Relaxed crystal structures

Sc8C3P4 (R-3m), relaxed in r2SCAN:
{"group": "R-3m", "cell": {"a": 7.039, "c": 17.702}, "sites": [["Sc", "6c", 0, 0, 0.2608], ["Sc", "18h", 0.4897, 0.5103, 0.2596], ["C", "9e", 0.5, 0, 0], ["P", "3b", 0, 0, 0.5], ["P", "9d", 0.5, 0, 0.5]]}
